Relaxed structures: P63mc CdBr2(0001) [4H polytype] on P63/mmc MoTe2(0001)

3 cells of CdBr2(0001) on 4 of MoTe2(0001), with [01-10] along [11-20]; the film is strained by +2.6% and +2.6% in the plane and −2.0% along its normal. The learned potential PET-MAD placed the film on the substrate, for up to three pairs of terminations. DFT then relaxed up to 6 Å on each side of the interface, with the rest of the substrate held and the rest of the film rigid, and the same atoms of each slab alone.

The interface (24 Br, 12 Cd, 16 Mo and 32 Te atoms), relaxed in r2SCAN+rVV10:
84
Lattice="7.0916 0 0 -3.5458 6.1415 0 0 0 64" pbc="T T F"
Te 1.768 1.024 7.05
Te 5.314 1.024 7.05
Te -0.005 4.094 7.05
Te 3.541 4.094 7.05
Mo -0.007 2.048 8.839
Mo 3.539 2.048 8.839
Mo -1.78 5.119 8.839
Mo 1.766 5.119 8.839
Te 1.767 1.024 10.633
Te 5.313 1.024 10.633
Te -0.006 4.094 10.633
Te 3.54 4.094 10.633
Te 0 2.047 14.111
Te 3.546 2.047 14.111
Te -1.773 5.118 14.111
Te 1.773 5.118 14.111
Mo 1.773 1.024 15.906
Mo 5.319 1.024 15.906
Mo 0 4.094 15.906
Mo 3.546 4.094 15.906
Te 0 2.047 17.702
Te 3.546 2.047 17.702
Te -1.773 5.118 17.702
Te 1.773 5.118 17.702
Te 1.773 1.024 21.231
Te 5.319 1.024 21.231
Te 0 4.094 21.231
Te 3.546 4.094 21.231
Mo 0 2.047 23.026
Mo 3.546 2.047 23.026
Mo -1.773 5.118 23.026
Mo 1.773 5.118 23.026
Te 1.773 1.024 24.822
Te 5.319 1.024 24.822
Te 0 4.094 24.822
Te 3.546 4.094 24.822
Te 0.012 2.046 28.294
Te 3.553 2.046 28.294
Te -1.772 5.112 28.294
Te 1.777 5.123 28.294
Mo 1.786 1.017 30.087
Mo 5.328 1.03 30.088
Mo 0.006 4.096 30.085
Mo 3.542 4.09 30.088
Te 0.021 2.049 31.87
Te 3.554 2.045 31.886
Te -1.776 5.106 31.872
Te 1.772 5.128 31.877
Br -1.048 1.898 35.508
Br 2.523 3.944 35.493
Br -1.016 6.015 35.504
Cd 1.34 1.907 37.008
Cd -2.215 3.951 37.007
Cd 1.334 6 37.014
Br 3.697 1.907 38.532
Br 0.153 3.952 38.513
Br -3.391 5.999 38.514
Br -1.027 1.905 41.616
Br 2.519 3.953 41.616
Br -1.027 6 41.616
Cd 3.701 1.907 43.137
Cd 0.155 3.954 43.137
Cd -3.391 6.001 43.137
Br 1.337 1.907 44.663
Br -2.209 3.954 44.663
Br 1.337 6.001 44.663
Br -1.029 1.907 47.802
Br 2.517 3.954 47.802
Br -1.029 6.001 47.802
Cd 1.335 1.905 49.323
Cd -2.211 3.953 49.323
Cd 1.335 6 49.323
Br 3.697 1.906 50.848
Br 0.152 3.953 50.848
Br -3.394 6 50.848
Br -1.03 1.905 53.967
Br 2.516 3.952 53.967
Br -1.03 5.999 53.967
Cd 3.698 1.907 55.479
Cd 0.152 3.954 55.479
Cd -3.393 6.001 55.479
Br 1.334 1.907 56.991
Br -2.212 3.954 56.991
Br 1.334 6.001 56.991

The strained slab of P63mc CdBr2(0001) [4H polytype] alone (24 Br and 12 Cd atoms), relaxed in r2SCAN+rVV10:
36
Lattice="7.0916 0 0 -3.5458 6.1415 0 0 0 34.56" pbc="T T F"
Br -1.028 1.905 6.529
Br 2.518 3.952 6.529
Br -1.028 6 6.529
Cd 1.337 1.905 8.045
Cd -2.209 3.953 8.045
Cd 1.337 6 8.045
Br 3.701 1.903 9.557
Br 0.155 3.95 9.557
Br -3.391 5.998 9.557
Br -1.024 1.906 12.656
Br 2.521 3.953 12.656
Br -1.024 6 12.656
Cd 3.703 1.907 14.177
Cd 0.158 3.954 14.177
Cd -3.388 6.001 14.177
Br 1.339 1.907 15.703
Br -2.206 3.955 15.703
Br 1.339 6.002 15.703
Br -1.026 1.907 18.841
Br 2.519 3.954 18.841
Br -1.026 6.001 18.841
Cd 1.338 1.906 20.363
Cd -2.208 3.953 20.363
Cd 1.338 6 20.363
Br 3.7 1.906 21.888
Br 0.154 3.953 21.888
Br -3.391 6 21.888
Br -1.027 1.905 25.006
Br 2.519 3.952 25.006
Br -1.027 6 25.006
Cd 3.701 1.907 26.519
Cd 0.155 3.954 26.519
Cd -3.391 6.001 26.519
Br 1.337 1.907 28.031
Br -2.209 3.954 28.031
Br 1.337 6.002 28.031
